Relaxed structures from a DFT study of Mn substituting for Al at the Σ5 (210)[001] symmetric tilt grain boundary in L12 Al3Sc

They can include metastable forms and reference structures, such as a clean host or a free molecule. Learned potentials proposed many of the starting structures, and made any amorphous part.

A periodic cell (Al125MnSc42, net moment 3.3 μB), relaxed in r2SCAN with the first 24 atoms held:
168
Lattice="12.2598 0 0 0 9.1379 0 0 0 26.415" pbc="T T T"
Al 2.043 1.541 0.216
Al 6.13 1.541 0.216
Al 10.217 1.541 0.216
Sc 0 8.482 0.871
Sc 4.087 8.482 0.871
Sc 8.173 8.482 0.871
Al 2.043 4.019 1.262
Al 6.13 4.019 1.262
Al 10.217 4.019 1.262
Al 0 2.273 1.929
Al 4.087 2.273 1.929
Al 8.173 2.273 1.929
Al 0 6.841 24.487
Al 4.087 6.841 24.487
Al 8.173 6.841 24.487
Al 2.043 8.588 25.153
Al 6.13 8.588 25.153
Al 10.217 8.588 25.153
Sc 0 3.913 25.544
Sc 4.087 3.913 25.544
Sc 8.173 3.913 25.544
Al 2.043 6.11 26.199
Al 6.13 6.11 26.199
Al 10.217 6.11 26.199
Al 2.045 6.923 2.259
Al 6.131 6.925 2.257
Al 10.219 6.925 2.257
Al 2.043 0.461 2.862
Al 6.13 0.462 2.862
Al 10.217 0.462 2.862
Sc 0.001 5.027 2.977
Sc 4.086 5.027 2.977
Sc 8.173 5.03 2.972
Al 0.001 7.795 3.833
Al 4.085 7.795 3.833
Al 8.173 7.797 3.831
Al 2.042 3.198 3.882
Al 6.128 3.201 3.883
Al 10.215 3.202 3.884
Sc -0.001 1.387 4.749
Sc 4.084 1.387 4.749
Sc 8.172 1.388 4.747
Al 2.043 5.925 4.825
Al 6.127 5.93 4.816
Al 10.218 5.93 4.816
Al 0.004 4.114 5.709
Al 4.08 4.115 5.709
Al 8.171 4.114 5.707
Al 2.042 8.683 5.653
Al 6.128 8.688 5.655
Al 10.217 8.687 5.655
Al 2.042 2.287 6.606
Al 6.133 2.282 6.599
Al 10.211 2.282 6.598
Sc 0.004 6.855 6.616
Sc 4.081 6.855 6.616
Sc 8.173 6.856 6.606
Al 0.008 0.456 7.515
Al 4.077 0.456 7.515
Al 8.173 0.458 7.506
Al 2.043 5.003 7.632
Al 6.13 5.031 7.562
Al 10.216 5.031 7.562
Sc 4.12 3.171 8.427
Sc 12.225 3.171 8.427
Al 2.042 7.788 8.416
Al 6.123 7.785 8.402
Al 10.221 7.785 8.402
Sc 8.173 3.187 8.463
Al 6.127 1.369 9.323
Al 10.219 1.369 9.323
Al 2.043 1.437 9.355
Al 0.03 5.864 9.413
Al 4.055 5.864 9.414
Al 8.172 5.921 9.377
Sc 8.172 8.693 10.247
Al 6.125 4.116 10.343
Al 10.218 4.115 10.343
Sc 0.013 8.679 10.26
Sc 4.07 8.679 10.259
Mn 2.041 4.062 10.363
Al 2.041 6.696 10.938
Al 6.123 6.787 10.939
Al 10.218 6.787 10.938
Al 8.171 2.317 11.284
Al 0.023 2.364 11.253
Al 4.06 2.364 11.254
Al 6.116 0.594 11.937
Al 10.229 0.594 11.937
Al 2.042 0.619 11.95
Sc 8.173 5.244 12.333
Sc 4.121 5.293 12.392
Sc 12.223 5.295 12.393
Al 2.04 3.107 12.935
Al 6.115 3.055 12.994
Al 10.223 3.055 12.993
Al 2.044 7.623 13.379
Al 6.136 7.622 13.403
Al 10.21 7.622 13.401
Sc 4.093 0.676 14.069
Sc 8.172 0.694 14.062
Sc 12.252 0.678 14.068
Al 6.145 5.148 14.478
Al 10.201 5.148 14.478
Al 2.044 5.156 14.476
Al 4.09 6.889 15.125
Al 8.172 6.891 15.136
Al 12.255 6.889 15.125
Al 2.043 2.252 15.42
Al 6.133 2.235 15.46
Al 10.214 2.235 15.46
Al 2.045 8.704 16.045
Al 6.134 8.698 16.06
Al 10.216 8.699 16.059
Sc 4.09 4.139 16.175
Sc 8.173 4.132 16.191
Sc 12.257 4.139 16.175
Al 0.006 1.368 17.021
Al 4.08 1.368 17.021
Al 8.174 1.36 17.031
Al 2.044 5.957 17.09
Al 6.132 5.96 17.092
Al 10.216 5.959 17.093
Sc 0.001 7.773 17.942
Sc 4.085 7.774 17.942
Al 2.043 3.226 18.005
Al 6.128 3.229 18.018
Al 10.219 3.229 18.018
Sc 8.173 7.771 17.954
Al 2.043 0.469 18.849
Al 6.128 0.469 18.849
Al 10.219 0.469 18.85
Al 0.002 5.043 18.91
Al 4.083 5.043 18.91
Al 8.172 5.042 18.915
Sc 0.002 2.298 19.804
Sc 4.084 2.298 19.804
Sc 8.173 2.298 19.808
Al 2.043 6.87 19.805
Al 6.127 6.87 19.809
Al 10.218 6.869 19.808
Al 0 8.693 20.703
Al 4.087 8.693 20.703
Al 8.173 8.693 20.706
Al 2.042 4.127 20.761
Al 6.128 4.127 20.765
Al 10.217 4.126 20.765
Al 2.043 1.367 21.599
Al 6.128 1.367 21.6
Al 10.217 1.367 21.6
Sc 0 5.964 21.667
Sc 4.085 5.964 21.667
Sc 8.172 5.964 21.667
Al 2.041 7.777 22.53
Al 6.128 7.776 22.53
Al 10.215 7.776 22.53
Al 0 3.231 22.583
Al 4.085 3.231 22.584
Al 8.172 3.231 22.585
Sc 0 0.461 23.439
Sc 4.086 0.461 23.439
Sc 8.173 0.462 23.44
Al 2.041 5.032 23.551
Al 6.127 5.033 23.551
Al 10.214 5.033 23.551
Al 2.042 2.359 24.16
Al 6.128 2.36 24.16
Al 10.216 2.36 24.16

A periodic cell (Al125MnSc42, net moment 3.5 μB), relaxed in r2SCAN with the first 24 atoms held:
168
Lattice="12.2598 0 0 0 9.1379 0 0 0 26.415" pbc="T T T"
Al 2.043 1.541 0.216
Al 6.13 1.541 0.216
Al 10.217 1.541 0.216
Sc 0 8.482 0.871
Sc 4.087 8.482 0.871
Sc 8.173 8.482 0.871
Al 2.043 4.019 1.262
Al 6.13 4.019 1.262
Al 10.217 4.019 1.262
Al 0 2.273 1.929
Al 4.087 2.273 1.929
Al 8.173 2.273 1.929
Al 0 6.841 24.487
Al 4.087 6.841 24.487
Al 8.173 6.841 24.487
Al 2.043 8.588 25.153
Al 6.13 8.588 25.153
Al 10.217 8.588 25.153
Sc 0 3.913 25.544
Sc 4.087 3.913 25.544
Sc 8.173 3.913 25.544
Al 2.043 6.11 26.199
Al 6.13 6.11 26.199
Al 10.217 6.11 26.199
Al 2.045 6.928 2.255
Al 6.131 6.928 2.256
Al 10.218 6.928 2.255
Al 2.044 0.465 2.864
Al 6.13 0.467 2.862
Al 10.217 0.467 2.862
Sc -0.001 5.032 2.973
Sc 4.088 5.032 2.973
Sc 8.174 5.031 2.972
Al -0.001 7.802 3.829
Al 4.086 7.803 3.829
Al 8.173 7.801 3.829
Al 2.042 3.208 3.885
Al 6.129 3.208 3.885
Al 10.214 3.208 3.885
Sc 0 1.396 4.748
Sc 4.084 1.396 4.748
Sc 8.171 1.395 4.748
Al 2.042 5.936 4.814
Al 6.13 5.934 4.814
Al 10.214 5.935 4.814
Al 2.042 8.698 5.647
Al 4.085 4.123 5.71
Al 8.171 4.122 5.709
Al 12.258 4.123 5.71
Al 6.128 8.698 5.652
Al 10.216 8.698 5.652
Al 2.042 2.296 6.616
Al 6.127 2.3 6.608
Al 10.217 2.3 6.608
Sc 0 6.87 6.607
Sc 4.085 6.87 6.606
Sc 8.172 6.87 6.603
Al 0.007 0.479 7.508
Al 4.078 0.479 7.509
Al 8.172 0.473 7.505
Al 2.043 5.038 7.555
Al 6.129 5.035 7.56
Al 10.216 5.035 7.56
Al 2.042 7.806 8.401
Al 6.131 7.796 8.394
Al 10.212 7.795 8.394
Sc 0.003 3.207 8.464
Sc 4.082 3.207 8.465
Sc 8.172 3.198 8.467
Al 6.128 1.391 9.329
Al 10.217 1.391 9.329
Al 2.042 1.384 9.373
Al 0.007 5.934 9.382
Al 4.076 5.934 9.383
Al 8.171 5.925 9.376
Sc 4.103 8.693 10.235
Sc 8.171 8.696 10.242
Sc 12.239 8.692 10.235
Al 2.041 4.141 10.351
Al 6.118 4.107 10.352
Al 10.223 4.108 10.352
Al 6.13 6.785 10.946
Al 10.209 6.784 10.946
Al 2.04 6.851 10.965
Al 0.024 2.279 11.3
Al 4.058 2.279 11.302
Al 8.171 2.314 11.285
Mn 2.042 0.592 11.912
Al 6.127 0.579 11.945
Al 10.217 0.579 11.946
Sc 4.091 5.241 12.326
Sc 8.171 5.227 12.331
Sc 12.253 5.241 12.325
Al 2.039 2.999 12.982
Al 6.111 3.046 12.992
Al 10.227 3.046 12.991
Al 6.135 7.611 13.411
Al 10.211 7.611 13.411
Al 2.043 7.664 13.418
Sc 4.094 0.659 14.081
Sc 8.172 0.677 14.073
Sc 12.252 0.659 14.08
Al 2.044 5.152 14.427
Al 6.132 5.141 14.464
Al 10.215 5.14 14.463
Al 0.006 6.871 15.119
Al 4.08 6.872 15.12
Al 8.172 6.875 15.126
Al 2.044 2.207 15.457
Al 6.13 2.218 15.461
Al 10.217 2.218 15.46
Al 2.045 8.677 16.072
Al 6.131 8.684 16.065
Al 10.219 8.684 16.064
Sc 0.004 4.114 16.163
Sc 4.084 4.115 16.163
Sc 8.173 4.121 16.177
Al 0 1.346 17.03
Al 4.087 1.346 17.031
Al 8.173 1.35 17.034
Al 2.044 5.939 17.074
Al 6.129 5.942 17.084
Al 10.22 5.942 17.085
Sc 0 7.753 17.948
Sc 4.087 7.753 17.948
Sc 8.173 7.755 17.948
Al 2.043 3.216 18.01
Al 6.129 3.216 18.015
Al 10.218 3.215 18.015
Al 2.043 0.452 18.853
Al 6.13 0.457 18.851
Al 10.216 0.457 18.851
Al 0.002 5.027 18.905
Al 4.082 5.027 18.905
Al 8.172 5.029 18.909
Sc 0 2.286 19.809
Sc 4.085 2.286 19.809
Sc 8.173 2.289 19.81
Al 2.043 6.852 19.806
Al 6.128 6.856 19.807
Al 10.217 6.856 19.807
Al 0 8.681 20.703
Al 4.086 8.681 20.704
Al 8.173 8.683 20.704
Al 2.042 4.117 20.761
Al 6.128 4.117 20.763
Al 10.216 4.117 20.763
Al 2.043 1.359 21.599
Al 6.129 1.359 21.6
Al 10.216 1.358 21.599
Sc -0.001 5.954 21.667
Sc 4.085 5.954 21.667
Sc 8.172 5.956 21.666
Al 2.041 7.768 22.529
Al 6.128 7.769 22.53
Al 10.215 7.769 22.531
Al -0.001 3.224 22.584
Al 4.086 3.224 22.585
Al 8.172 3.225 22.586
Sc 0 0.456 23.436
Sc 4.086 0.456 23.437
Sc 8.173 0.456 23.438
Al 2.04 5.028 23.552
Al 6.127 5.028 23.552
Al 10.213 5.029 23.552
Al 2.042 2.355 24.16
Al 6.129 2.355 24.16
Al 10.216 2.355 24.16

A slab (Al125MnSc42, net moment 3 μB), relaxed in r2SCAN with the first 24 atoms held:
168
Lattice="12.2598 0 0 0 9.1379 0 0 0 38.92" pbc="T T F"
Al 0.001 6.84 17.536
Al 4.088 6.84 17.536
Al 8.174 6.84 17.536
Al 2.044 8.568 18.208
Al 6.131 8.568 18.208
Al 10.217 8.568 18.208
Sc 0.001 3.914 18.576
Sc 4.088 3.914 18.576
Sc 8.174 3.914 18.576
Al 2.044 6.105 19.265
Al 6.131 6.105 19.265
Al 10.217 6.105 19.265
Al 2.044 1.536 19.653
Al 6.131 1.536 19.653
Al 10.217 1.536 19.653
Sc 0.001 8.483 20.342
Sc 4.088 8.483 20.342
Sc 8.174 8.483 20.342
Al 2.044 3.999 20.71
Al 6.131 3.999 20.71
Al 10.217 3.999 20.71
Al 0.001 2.271 21.382
Al 4.088 2.271 21.382
Al 8.174 2.271 21.382
Al 2.039 7.722 6.491
Al 6.125 7.722 6.491
Al 10.212 7.722 6.491
Sc 4.083 0.466 7.273
Sc 8.17 0.466 7.273
Sc 12.257 0.466 7.273
Al 2.038 5.135 7.479
Al 6.125 5.135 7.479
Al 10.211 5.135 7.479
Al 4.083 6.813 8.112
Al 8.17 6.813 8.112
Al 12.256 6.813 8.112
Al 2.042 2.312 8.267
Al 6.128 2.312 8.267
Al 10.215 2.312 8.267
Al 2.041 8.66 9.119
Al 6.127 8.66 9.119
Al 10.214 8.66 9.119
Sc 4.083 4.132 9.239
Sc 8.17 4.132 9.239
Sc 12.257 4.132 9.239
Al 4.084 1.38 10.037
Al 8.171 1.38 10.037
Al 12.257 1.38 10.037
Al 2.04 5.968 10.127
Al 6.127 5.968 10.127
Al 10.213 5.968 10.127
Al 2.041 3.201 11.014
Al 6.127 3.201 11.014
Al 10.214 3.201 11.014
Sc 4.084 7.791 11.018
Sc 8.17 7.791 11.018
Sc 12.257 7.791 11.018
Al 2.041 0.479 11.906
Al 6.128 0.478 11.906
Al 10.214 0.479 11.906
Al 4.084 5.048 11.952
Al 8.17 5.048 11.952
Al 12.257 5.048 11.952
Sc 4.084 2.301 12.839
Sc 8.171 2.301 12.839
Sc 12.258 2.301 12.839
Al 2.041 6.868 12.859
Al 6.128 6.868 12.859
Al 10.215 6.868 12.859
Al 2.042 4.13 13.799
Al 6.128 4.13 13.799
Al 10.215 4.13 13.799
Al 4.084 8.697 13.766
Al 8.171 8.697 13.766
Al 12.257 8.697 13.766
Al 2.041 1.371 14.645
Al 6.127 1.371 14.645
Al 10.214 1.371 14.645
Sc 4.085 5.966 14.721
Sc 8.171 5.966 14.721
Sc 12.258 5.966 14.721
Al -0.001 3.233 15.619
Al 4.086 3.233 15.619
Al 8.173 3.233 15.619
Al 2.041 7.782 15.587
Al 6.128 7.782 15.587
Al 10.214 7.782 15.587
Sc 0 0.468 16.506
Sc 4.087 0.468 16.507
Sc 8.173 0.468 16.507
Al 2.042 5.038 16.596
Al 6.129 5.038 16.596
Al 10.216 5.037 16.596
Al 2.044 2.37 17.192
Al 6.13 2.37 17.192
Al 10.217 2.37 17.192
Al 2.044 6.94 21.725
Al 6.13 6.939 21.726
Al 10.216 6.94 21.725
Al 2.043 0.469 22.32
Al 6.129 0.469 22.325
Al 10.215 0.469 22.321
Sc 0 5.038 22.41
Sc 4.088 5.037 22.412
Sc 8.171 5.037 22.412
Al 2.042 3.213 23.331
Al 6.127 3.212 23.335
Al 10.213 3.213 23.331
Al -0.001 7.803 23.294
Al 4.086 7.802 23.3
Al 8.172 7.803 23.3
Sc 4.084 1.396 24.202
Sc 8.172 1.396 24.202
Sc 12.258 1.397 24.193
Al 2.043 5.941 24.272
Al 6.128 5.941 24.277
Al 10.213 5.941 24.271
Al 12.258 4.129 25.147
Al 2.042 8.697 25.113
Al 6.128 8.7 25.126
Al 10.214 8.697 25.113
Al 4.086 4.127 25.157
Al 8.169 4.127 25.156
Al 2.043 2.295 26.062
Al 6.127 2.3 26.064
Al 10.213 2.295 26.061
Sc 4.085 6.869 26.08
Sc 8.171 6.869 26.08
Sc 12.258 6.874 26.071
Al 4.083 0.478 26.971
Al 8.17 0.478 26.971
Al 12.256 0.48 26.954
Al 2.045 5.049 27.016
Al 6.128 5.044 27.016
Al 10.211 5.049 27.015
Sc 4.086 3.216 27.907
Sc 8.167 3.216 27.907
Sc 12.257 3.227 27.872
Al 2.047 7.777 27.893
Al 6.128 7.766 27.916
Al 10.208 7.777 27.893
Al 2.004 1.418 28.813
Al 6.127 1.394 28.796
Al 10.249 1.418 28.811
Al 4.09 5.946 28.884
Al 8.164 5.946 28.884
Al 12.257 5.944 28.861
Sc 4.07 8.709 29.689
Sc 8.184 8.709 29.689
Sc 12.256 8.665 29.658
Al 2.002 4.073 29.802
Al 6.127 4.088 29.81
Al 10.251 4.072 29.802
Al 2.052 6.875 30.627
Al 10.201 6.875 30.628
Mn 12.256 2.286 30.742
Al 6.128 6.886 30.662
Al 4.072 2.241 30.825
Al 8.182 2.24 30.827
Al 1.944 0.614 31.403
Al 6.126 0.571 31.437
Al 10.31 0.615 31.402
Sc 4.074 5.033 31.646
Sc 8.18 5.033 31.647
Sc 12.256 5.108 31.66
Al 1.967 3.165 32.364
Al 6.125 3.156 32.422
Al 10.284 3.164 32.364

A slab (Al125MnSc42, net moment 3.9 μB), relaxed in r2SCAN with the first 24 atoms held:
168
Lattice="12.2598 0 0 0 9.1379 0 0 0 38.92" pbc="T T F"
Al 0.001 6.84 17.536
Al 4.088 6.84 17.536
Al 8.174 6.84 17.536
Al 2.044 8.568 18.208
Al 6.131 8.568 18.208
Al 10.217 8.568 18.208
Sc 0.001 3.914 18.576
Sc 4.088 3.914 18.576
Sc 8.174 3.914 18.576
Al 2.044 6.105 19.265
Al 6.131 6.105 19.265
Al 10.217 6.105 19.265
Al 2.044 1.536 19.653
Al 6.131 1.536 19.653
Al 10.217 1.536 19.653
Sc 0.001 8.483 20.342
Sc 4.088 8.483 20.342
Sc 8.174 8.483 20.342
Al 2.044 3.999 20.71
Al 6.131 3.999 20.71
Al 10.217 3.999 20.71
Al 0.001 2.271 21.382
Al 4.088 2.271 21.382
Al 8.174 2.271 21.382
Al 2.038 7.722 6.491
Al 6.124 7.722 6.491
Al 10.211 7.722 6.491
Sc 4.082 0.466 7.272
Sc 8.169 0.466 7.272
Sc 12.256 0.466 7.272
Al 2.037 5.136 7.479
Al 6.124 5.136 7.479
Al 10.21 5.136 7.479
Al 4.082 6.814 8.111
Al 8.169 6.814 8.111
Al 12.255 6.814 8.111
Al 2.041 2.312 8.267
Al 6.128 2.312 8.267
Al 10.214 2.312 8.267
Al 2.04 8.661 9.119
Al 6.126 8.661 9.119
Al 10.213 8.661 9.119
Sc 4.083 4.132 9.239
Sc 8.169 4.133 9.239
Sc 12.256 4.132 9.239
Al 4.083 1.381 10.037
Al 8.17 1.381 10.037
Al 12.256 1.381 10.037
Al 2.039 5.968 10.127
Al 6.126 5.968 10.127
Al 10.212 5.968 10.127
Al 2.04 3.201 11.014
Al 6.127 3.201 11.014
Al 10.213 3.201 11.014
Sc 4.083 7.791 11.018
Sc 8.17 7.791 11.018
Sc 12.256 7.791 11.018
Al 2.041 0.479 11.906
Al 6.127 0.479 11.906
Al 10.214 0.479 11.906
Al 4.083 5.048 11.952
Al 8.17 5.048 11.952
Al 12.256 5.048 11.952
Sc 4.084 2.301 12.838
Sc 8.171 2.301 12.838
Sc 12.257 2.301 12.838
Al 2.041 6.868 12.859
Al 6.128 6.868 12.859
Al 10.214 6.868 12.859
Al 2.041 4.13 13.799
Al 6.128 4.13 13.799
Al 10.214 4.13 13.799
Al 4.084 8.697 13.766
Al 8.17 8.697 13.765
Al 12.257 8.697 13.765
Al 2.04 1.371 14.645
Al 6.127 1.371 14.644
Al 10.213 1.371 14.645
Sc 4.084 5.966 14.721
Sc 8.171 5.966 14.72
Sc 12.258 5.966 14.721
Al -0.001 3.233 15.619
Al 4.086 3.233 15.619
Al 8.172 3.233 15.618
Al 2.041 7.782 15.587
Al 6.127 7.782 15.586
Al 10.214 7.782 15.586
Sc -0.001 0.468 16.507
Sc 4.087 0.468 16.507
Sc 8.173 0.468 16.507
Al 2.042 5.037 16.596
Al 6.129 5.038 16.596
Al 10.215 5.038 16.596
Al 2.043 2.37 17.192
Al 6.13 2.37 17.192
Al 10.217 2.37 17.192
Al 2.043 6.939 21.726
Al 6.129 6.94 21.726
Al 10.217 6.94 21.726
Al 2.042 0.468 22.321
Al 6.129 0.469 22.321
Al 10.216 0.469 22.321
Sc 0.001 5.037 22.415
Sc 4.086 5.037 22.415
Sc 8.173 5.038 22.407
Al 2.041 3.211 23.329
Al 6.127 3.213 23.331
Al 10.215 3.213 23.331
Al -0.001 7.803 23.299
Al 4.086 7.803 23.298
Al 8.172 7.803 23.299
Sc -0.001 1.398 24.199
Sc 4.083 1.399 24.199
Sc 8.171 1.398 24.195
Al 2.041 5.941 24.28
Al 6.128 5.943 24.273
Al 10.214 5.942 24.274
Al 2.041 8.695 25.115
Al 6.128 8.7 25.118
Al 10.215 8.7 25.118
Al 0.003 4.131 25.156
Al 4.079 4.131 25.156
Al 8.171 4.131 25.151
Al 2.041 2.299 26.067
Al 6.134 2.299 26.051
Al 10.209 2.298 26.052
Sc -0.001 6.872 26.079
Sc 4.083 6.872 26.078
Sc 8.171 6.873 26.081
Al 0 0.476 26.964
Al 4.081 0.477 26.964
Al 8.17 0.48 26.964
Al 6.13 5.055 27.013
Al 10.213 5.055 27.013
Al 2.041 5.042 27.078
Sc 4.115 3.212 27.877
Sc 8.17 3.228 27.898
Sc 12.225 3.212 27.879
Al 2.042 7.776 27.901
Al 6.122 7.769 27.904
Al 10.219 7.768 27.904
Al 2.04 1.446 28.803
Al 6.13 1.398 28.786
Al 10.21 1.398 28.787
Al 0.013 5.926 28.899
Al 4.068 5.926 28.899
Al 8.17 5.954 28.878
Sc 0.007 8.705 29.677
Sc 4.074 8.707 29.676
Sc 8.17 8.706 29.676
Mn 2.039 4.106 29.801
Al 6.123 4.096 29.799
Al 10.216 4.097 29.799
Al 2.042 6.832 30.608
Al 6.125 6.892 30.64
Al 10.216 6.892 30.641
Al 8.17 2.245 30.802
Al 0.009 2.286 30.779
Al 4.071 2.288 30.778
Al 2.039 0.593 31.443
Al 6.108 0.584 31.431
Al 10.228 0.582 31.431
Sc 8.17 5.041 31.642
Sc 4.122 5.059 31.694
Sc 12.218 5.059 31.694
Al 6.134 3.147 32.427
Al 10.203 3.148 32.427
Al 2.039 3.163 32.394

A slab (Al125MnSc42, net moment 4.3 μB), relaxed in r2SCAN with the first 24 atoms held:
168
Lattice="12.2598 0 0 0 9.1379 0 0 0 38.92" pbc="T T F"
Al 0.001 6.84 17.536
Al 4.088 6.84 17.536
Al 8.174 6.84 17.536
Al 2.044 8.568 18.208
Al 6.131 8.568 18.208
Al 10.217 8.568 18.208
Sc 0.001 3.914 18.576
Sc 4.088 3.914 18.576
Sc 8.174 3.914 18.576
Al 2.044 6.105 19.265
Al 6.131 6.105 19.265
Al 10.217 6.105 19.265
Al 2.044 1.536 19.653
Al 6.131 1.536 19.653
Al 10.217 1.536 19.653
Sc 0.001 8.483 20.342
Sc 4.088 8.483 20.342
Sc 8.174 8.483 20.342
Al 2.044 3.999 20.71
Al 6.131 3.999 20.71
Al 10.217 3.999 20.71
Al 0.001 2.271 21.382
Al 4.088 2.271 21.382
Al 8.174 2.271 21.382
Al 2.038 7.722 6.491
Al 6.124 7.722 6.491
Al 10.211 7.722 6.491
Sc 4.082 0.466 7.272
Sc 8.169 0.466 7.272
Sc 12.256 0.466 7.272
Al 2.037 5.135 7.479
Al 6.124 5.135 7.479
Al 10.21 5.135 7.479
Al 4.082 6.813 8.111
Al 8.169 6.813 8.111
Al 12.255 6.813 8.111
Al 2.041 2.312 8.267
Al 6.127 2.312 8.267
Al 10.214 2.312 8.267
Al 2.04 8.66 9.119
Al 6.126 8.66 9.119
Al 10.213 8.66 9.119
Sc 4.083 4.132 9.239
Sc 8.169 4.132 9.239
Sc 12.256 4.132 9.239
Al 4.083 1.38 10.037
Al 8.17 1.38 10.037
Al 12.256 1.38 10.037
Al 2.039 5.968 10.127
Al 6.126 5.968 10.127
Al 10.212 5.968 10.127
Al 2.04 3.201 11.014
Al 6.127 3.201 11.014
Al 10.213 3.201 11.014
Sc 4.083 7.791 11.018
Sc 8.169 7.791 11.018
Sc 12.256 7.791 11.018
Al 2.041 0.479 11.906
Al 6.127 0.479 11.905
Al 10.214 0.479 11.906
Al 4.083 5.048 11.952
Al 8.17 5.048 11.952
Al 12.256 5.048 11.952
Sc 4.084 2.301 12.838
Sc 8.17 2.301 12.838
Sc 12.257 2.301 12.838
Al 2.041 6.868 12.859
Al 6.128 6.868 12.859
Al 10.214 6.868 12.859
Al 2.041 4.13 13.799
Al 6.128 4.13 13.799
Al 10.214 4.13 13.799
Al 4.084 8.697 13.765
Al 8.17 8.697 13.765
Al 12.257 8.697 13.765
Al 2.04 1.371 14.645
Al 6.127 1.371 14.645
Al 10.213 1.371 14.645
Sc 4.084 5.966 14.72
Sc 8.171 5.966 14.72
Sc 12.257 5.966 14.721
Al -0.001 3.233 15.619
Al 4.086 3.233 15.619
Al 8.172 3.233 15.619
Al 2.041 7.782 15.586
Al 6.127 7.782 15.586
Al 10.214 7.782 15.586
Sc 0 0.468 16.507
Sc 4.086 0.468 16.506
Sc 8.173 0.468 16.507
Al 2.042 5.038 16.596
Al 6.129 5.037 16.596
Al 10.215 5.037 16.596
Al 2.044 2.37 17.192
Al 6.13 2.37 17.192
Al 10.217 2.37 17.192
Al 2.044 6.939 21.725
Al 6.13 6.939 21.725
Al 10.216 6.939 21.725
Al 2.042 0.469 22.322
Al 6.129 0.469 22.322
Al 10.216 0.469 22.322
Sc 0 5.037 22.411
Sc 4.087 5.036 22.411
Sc 8.173 5.037 22.41
Al 2.041 3.212 23.334
Al 6.128 3.213 23.333
Al 10.213 3.213 23.333
Al -0.001 7.802 23.298
Al 4.086 7.802 23.298
Al 8.172 7.802 23.299
Sc 4.084 1.396 24.198
Sc 8.171 1.396 24.199
Sc 12.258 1.396 24.198
Al 2.04 5.94 24.272
Al 6.128 5.939 24.273
Al 10.213 5.939 24.273
Al 2.041 8.699 25.117
Al 6.128 8.7 25.12
Al 10.215 8.7 25.12
Al 4.083 4.127 25.155
Al 8.171 4.127 25.152
Al 12.259 4.127 25.155
Al 2.041 2.294 26.068
Al 6.127 2.3 26.061
Al 10.215 2.3 26.061
Sc 4.085 6.871 26.078
Sc 8.171 6.869 26.077
Sc 12.257 6.872 26.078
Al 4.082 0.48 26.966
Al 8.17 0.48 26.969
Al 12.258 0.481 26.966
Al 2.041 5.048 27.008
Al 6.126 5.046 27.012
Al 10.215 5.046 27.014
Sc 0.003 3.218 27.905
Sc 4.077 3.217 27.905
Sc 8.169 3.223 27.901
Al 2.041 7.785 27.898
Al 6.132 7.771 27.899
Al 10.209 7.772 27.898
Al 2.04 1.396 28.842
Al 6.128 1.404 28.795
Al 10.211 1.405 28.794
Al 4.087 5.951 28.873
Al 8.17 5.953 28.877
Al 12.253 5.951 28.873
Sc 4.09 8.701 29.669
Sc 8.171 8.708 29.689
Sc 12.249 8.701 29.67
Al 2.041 4.14 29.785
Al 6.124 4.087 29.805
Al 10.216 4.086 29.805
Al 2.04 6.892 30.61
Al 6.127 6.89 30.644
Al 10.216 6.889 30.643
Al 0.015 2.246 30.819
Al 4.065 2.246 30.817
Al 8.17 2.253 30.818
Al 6.098 0.575 31.448
Al 10.238 0.577 31.448
Mn 2.041 0.498 31.548
Sc 4.085 5.057 31.637
Sc 8.17 5.053 31.64
Sc 12.256 5.057 31.638
Al 2.039 3.181 32.377
Al 6.136 3.17 32.422
Al 10.201 3.17 32.424
